Relaxed surfaces of HfPdAu2 (Pmmn)

Miller indices refer to the conventional cell with roughly a = 4.8 Å, b = 5.8 Å, c = 5.1 Å. A slab's termination, or an adsorbate's site, needn't be the most stable one. Unless it was free, the lattice is the bulk crystal's, which may come from another functional.

A (021) slab (16 Au, 8 Hf and 8 Pd atoms), relaxed in r2SCAN:
32
Lattice="4.8034 0 0 0 11.5599 0 0 0 23.2593" pbc="T T F"
Pd 3.603 1.462 7.626
Au 3.603 4.291 7.595
Au 3.603 10.125 7.554
Hf 3.603 7.199 7.813
Au 1.201 5.73 8.09
Pd 1.201 8.567 8.217
Au 1.201 11.52 8.159
Hf 1.201 2.776 8.358
Hf 3.603 0.084 9.952
Au 3.603 2.928 10.098
Pd 3.603 5.827 10.066
Au 3.603 8.701 10.09
Hf 1.201 7.18 10.587
Pd 1.201 1.386 10.708
Au 1.201 4.32 10.763
Au 1.201 10.148 10.758
Au 3.603 1.412 12.502
Au 3.603 7.239 12.496
Pd 3.603 10.173 12.551
Hf 3.603 4.38 12.672
Au 1.201 2.859 13.169
Pd 1.201 5.733 13.193
Au 1.201 8.632 13.162
Hf 1.201 11.476 13.307
Hf 3.603 8.784 14.902
Pd 3.603 2.992 15.042
Au 3.603 0.04 15.1
Au 3.603 5.83 15.169
Hf 1.201 4.361 15.446
Pd 1.201 10.098 15.634
Au 1.201 1.435 15.705
Au 1.201 7.269 15.664

A (021) slab with H added as an adsorbate (32 Au, 1 H, 16 Hf and 16 Pd atoms), relaxed in r2SCAN with the first 32 atoms held:
65
Lattice="9.6068 0 0 0 11.5599 0 0 0 23.2593" pbc="T T F"
Au 3.603 4.291 6.345
Au 8.406 4.291 6.345
Au 3.603 10.125 6.304
Au 8.406 10.125 6.304
Pd 3.603 1.462 6.376
Pd 8.406 1.462 6.376
Hf 3.603 7.199 6.563
Hf 8.406 7.199 6.563
Au 1.201 5.73 6.84
Au 6.004 5.73 6.84
Au 1.201 11.52 6.909
Au 6.004 11.52 6.909
Pd 1.201 8.567 6.967
Pd 6.004 8.567 6.967
Hf 1.201 2.776 7.108
Hf 6.004 2.776 7.108
Hf 3.603 0.084 8.702
Hf 8.406 0.084 8.702
Au 3.603 2.928 8.848
Au 8.406 2.928 8.848
Pd 3.603 5.827 8.816
Pd 8.406 5.827 8.816
Au 3.603 8.701 8.84
Au 8.406 8.701 8.84
Hf 1.201 7.18 9.337
Hf 6.004 7.18 9.337
Pd 1.201 1.386 9.458
Pd 6.004 1.386 9.458
Au 1.201 4.32 9.513
Au 6.004 4.32 9.513
Au 1.201 10.148 9.508
Au 6.004 10.148 9.508
Au 3.586 1.412 11.247
Au 8.42 1.412 11.248
Au 3.605 7.241 11.245
Au 8.401 7.241 11.245
Pd 3.603 10.17 11.295
Pd 8.405 10.17 11.295
Hf 3.59 4.383 11.418
Hf 8.416 4.382 11.417
Au 6.002 2.866 11.895
Pd 1.201 5.745 11.928
Pd 6.004 5.735 11.935
Au 1.2 8.632 11.908
Au 6.003 8.636 11.911
Au 1.199 2.864 11.976
Hf 6.004 11.476 12.045
Hf 1.2 11.476 12.071
Hf 3.59 8.789 13.649
Hf 8.417 8.79 13.65
Au 3.6 0.033 13.833
Au 8.406 0.034 13.836
Pd 3.64 3.003 13.762
Pd 8.366 3.003 13.763
Au 3.591 5.834 13.917
Au 8.414 5.833 13.914
Hf 6.003 4.389 14.177
Hf 1.199 4.358 14.269
Au 6.003 1.438 14.416
Au 1.198 7.269 14.41
Au 6.003 7.27 14.401
Pd 1.199 10.098 14.38
Pd 6.003 10.107 14.374
Au 1.202 1.411 14.53
H 1.2 2.874 15.615

A (021) slab with H added as an adsorbate (32 Au, 1 H, 16 Hf and 16 Pd atoms), relaxed in r2SCAN with the first 32 atoms held:
65
Lattice="9.6068 0 0 0 11.5599 0 0 0 23.2593" pbc="T T F"
Au 3.603 4.291 6.345
Au 8.406 4.291 6.345
Au 3.603 10.125 6.304
Au 8.406 10.125 6.304
Pd 3.603 1.462 6.376
Pd 8.406 1.462 6.376
Hf 3.603 7.199 6.563
Hf 8.406 7.199 6.563
Au 1.201 5.73 6.84
Au 6.004 5.73 6.84
Au 1.201 11.52 6.909
Au 6.004 11.52 6.909
Pd 1.201 8.567 6.967
Pd 6.004 8.567 6.967
Hf 1.201 2.776 7.108
Hf 6.004 2.776 7.108
Hf 3.603 0.084 8.702
Hf 8.406 0.084 8.702
Au 3.603 2.928 8.848
Au 8.406 2.928 8.848
Pd 3.603 5.827 8.816
Pd 8.406 5.827 8.816
Au 3.603 8.701 8.84
Au 8.406 8.701 8.84
Hf 1.201 7.18 9.337
Hf 6.004 7.18 9.337
Pd 1.201 1.386 9.458
Pd 6.004 1.386 9.458
Au 1.201 4.32 9.513
Au 6.004 4.32 9.513
Au 1.201 10.148 9.508
Au 6.004 10.148 9.508
Au 3.603 7.238 11.245
Au 3.603 1.404 11.26
Au 8.406 1.417 11.255
Au 8.406 7.231 11.25
Pd 3.603 10.168 11.302
Pd 8.406 10.175 11.295
Hf 3.603 4.376 11.376
Hf 8.406 4.373 11.427
Au 1.214 2.856 11.921
Au 5.991 2.856 11.921
Au 1.198 8.627 11.908
Au 6.007 8.627 11.908
Pd 1.223 5.717 11.958
Pd 5.982 5.717 11.958
Hf 1.203 11.478 12.051
Hf 6.002 11.478 12.051
Hf 3.603 8.762 13.657
Hf 8.406 8.776 13.655
Au 8.406 0.021 13.841
Pd 3.603 2.946 13.788
Pd 8.406 2.996 13.81
Au 3.603 0.013 13.856
Au 8.406 5.823 13.927
Au 3.603 5.902 13.941
Hf 1.17 4.353 14.203
Hf 6.035 4.353 14.203
Au 1.178 7.266 14.418
Au 6.027 7.266 14.418
Pd 1.204 10.089 14.377
Pd 6.001 10.089 14.377
Au 1.187 1.415 14.457
Au 6.019 1.415 14.457
H 3.603 4.184 14.937

A (021) slab with N added as an adsorbate (32 Au, 16 Hf, 1 N and 16 Pd atoms), relaxed in r2SCAN with the first 32 atoms held:
65
Lattice="9.6068 0 0 0 11.5599 0 0 0 23.2593" pbc="T T F"
Au 3.603 4.291 6.345
Au 8.406 4.291 6.345
Au 3.603 10.125 6.304
Au 8.406 10.125 6.304
Pd 3.603 1.462 6.376
Pd 8.406 1.462 6.376
Hf 3.603 7.199 6.563
Hf 8.406 7.199 6.563
Au 1.201 5.73 6.84
Au 6.004 5.73 6.84
Au 1.201 11.52 6.909
Au 6.004 11.52 6.909
Pd 1.201 8.567 6.967
Pd 6.004 8.567 6.967
Hf 1.201 2.776 7.108
Hf 6.004 2.776 7.108
Hf 3.603 0.084 8.702
Hf 8.406 0.084 8.702
Au 3.603 2.928 8.848
Au 8.406 2.928 8.848
Pd 3.603 5.827 8.816
Pd 8.406 5.827 8.816
Au 3.603 8.701 8.84
Au 8.406 8.701 8.84
Hf 1.201 7.18 9.337
Hf 6.004 7.18 9.337
Pd 1.201 1.386 9.458
Pd 6.004 1.386 9.458
Au 1.201 4.32 9.513
Au 6.004 4.32 9.513
Au 1.201 10.148 9.508
Au 6.004 10.148 9.508
Au 3.603 1.368 11.196
Au 3.603 7.265 11.187
Au 8.406 1.431 11.256
Hf 3.603 4.364 11.313
Au 8.406 7.208 11.266
Pd 3.603 10.163 11.274
Pd 8.406 10.183 11.284
Hf 8.406 4.37 11.505
Au 1.183 8.626 11.906
Au 6.022 8.626 11.906
Au 1.193 2.887 11.977
Au 6.012 2.887 11.977
Pd 1.204 5.697 12.017
Pd 6.001 5.697 12.017
Hf 1.209 11.481 12.051
Hf 5.997 11.481 12.051
Pd 3.603 2.717 13.565
Hf 8.406 8.761 13.647
Hf 3.603 8.9 13.615
Au 3.603 6.197 13.709
Pd 8.406 2.97 13.843
Au 8.406 11.557 13.82
Au 3.603 0.013 13.907
Au 8.406 5.72 14.035
Hf 1.587 4.368 14.379
Hf 5.618 4.368 14.379
Au 1.135 7.293 14.441
Au 6.07 7.293 14.441
Pd 1.192 10.105 14.381
Pd 6.013 10.105 14.381
Au 1.142 1.407 14.452
Au 6.063 1.407 14.452
N 3.603 4.309 14.957

A (021) slab with N added as an adsorbate (32 Au, 16 Hf, 1 N and 16 Pd atoms), relaxed in r2SCAN with the first 32 atoms held:
65
Lattice="9.6068 0 0 0 11.5599 0 0 0 23.2593" pbc="T T F"
Au 3.603 4.291 6.345
Au 8.406 4.291 6.345
Au 3.603 10.125 6.304
Au 8.406 10.125 6.304
Pd 3.603 1.462 6.376
Pd 8.406 1.462 6.376
Hf 3.603 7.199 6.563
Hf 8.406 7.199 6.563
Au 1.201 5.73 6.84
Au 6.004 5.73 6.84
Au 1.201 11.52 6.909
Au 6.004 11.52 6.909
Pd 1.201 8.567 6.967
Pd 6.004 8.567 6.967
Hf 1.201 2.776 7.108
Hf 6.004 2.776 7.108
Hf 3.603 0.084 8.702
Hf 8.406 0.084 8.702
Au 3.603 2.928 8.848
Au 8.406 2.928 8.848
Pd 3.603 5.827 8.816
Pd 8.406 5.827 8.816
Au 3.603 8.701 8.84
Au 8.406 8.701 8.84
Hf 1.201 7.18 9.337
Hf 6.004 7.18 9.337
Pd 1.201 1.386 9.458
Pd 6.004 1.386 9.458
Au 1.201 4.32 9.513
Au 6.004 4.32 9.513
Au 1.201 10.148 9.508
Au 6.004 10.148 9.508
Au 3.6 1.402 11.246
Au 8.406 1.41 11.24
Au 3.585 7.225 11.236
Au 8.413 7.24 11.274
Pd 3.576 10.17 11.296
Pd 8.426 10.18 11.302
Hf 3.595 4.375 11.428
Hf 8.408 4.376 11.412
Au 1.199 2.845 11.908
Au 6.007 2.853 11.903
Pd 5.988 5.725 11.944
Au 1.195 8.614 11.943
Au 5.978 8.625 11.878
Pd 1.199 5.743 11.98
Hf 5.999 11.468 12.041
Hf 1.205 11.479 12.085
Hf 3.647 8.754 13.635
Au 8.366 0.032 13.799
Pd 8.398 2.94 13.786
Pd 3.595 2.96 13.794
Hf 8.319 8.753 13.788
Au 3.557 0.04 13.867
Au 3.579 5.783 13.939
Au 8.382 5.762 13.899
Hf 1.201 4.289 14.203
Hf 5.986 4.311 14.188
Au 5.963 1.404 14.449
Au 5.965 7.22 14.406
Pd 5.932 10.082 14.39
Au 1.171 1.418 14.509
Au 1.275 7.142 14.547
Pd 1.395 10.049 14.47
N 0.069 8.725 15.187

A (021) slab (32 Au, 16 Hf and 16 Pd atoms), relaxed in r2SCAN with the first 32 atoms held:
64
Lattice="9.6068 0 0 0 11.5599 0 0 0 23.2593" pbc="T T F"
Au 3.603 4.291 6.345
Au 8.406 4.291 6.345
Au 3.603 10.125 6.304
Au 8.406 10.125 6.304
Pd 3.603 1.462 6.376
Pd 8.406 1.462 6.376
Hf 3.603 7.199 6.563
Hf 8.406 7.199 6.563
Au 1.201 5.73 6.84
Au 6.004 5.73 6.84
Au 1.201 11.52 6.909
Au 6.004 11.52 6.909
Pd 1.201 8.567 6.967
Pd 6.004 8.567 6.967
Hf 1.201 2.776 7.108
Hf 6.004 2.776 7.108
Hf 3.603 0.084 8.702
Hf 8.406 0.084 8.702
Au 3.603 2.928 8.848
Au 8.406 2.928 8.848
Pd 3.603 5.827 8.816
Pd 8.406 5.827 8.816
Au 3.603 8.701 8.84
Au 8.406 8.701 8.84
Hf 1.201 7.18 9.337
Hf 6.004 7.18 9.337
Pd 1.201 1.386 9.458
Pd 6.004 1.386 9.458
Au 1.201 4.32 9.513
Au 6.004 4.32 9.513
Au 1.201 10.148 9.508
Au 6.004 10.148 9.508
Au 3.603 1.406 11.248
Au 8.406 1.407 11.249
Au 3.603 7.237 11.246
Au 8.406 7.238 11.247
Pd 3.603 10.17 11.304
Pd 8.406 10.172 11.301
Hf 3.603 4.378 11.423
Hf 8.406 4.377 11.423
Au 1.201 2.858 11.916
Au 6.004 2.858 11.916
Pd 1.199 5.729 11.945
Pd 6.006 5.729 11.945
Au 1.201 8.629 11.911
Au 6.004 8.629 11.911
Hf 1.201 11.476 12.056
Hf 6.004 11.476 12.056
Hf 3.603 8.774 13.653
Hf 8.406 8.773 13.651
Pd 3.603 2.984 13.791
Pd 8.406 2.984 13.789
Au 3.603 0.027 13.851
Au 8.406 0.025 13.852
Au 3.603 5.822 13.928
Au 8.406 5.823 13.929
Hf 1.201 4.355 14.196
Hf 6.004 4.355 14.196
Au 1.2 7.26 14.413
Au 6.005 7.26 14.413
Pd 1.201 10.089 14.379
Pd 6.004 10.089 14.379
Au 1.2 1.433 14.454
Au 6.006 1.433 14.454
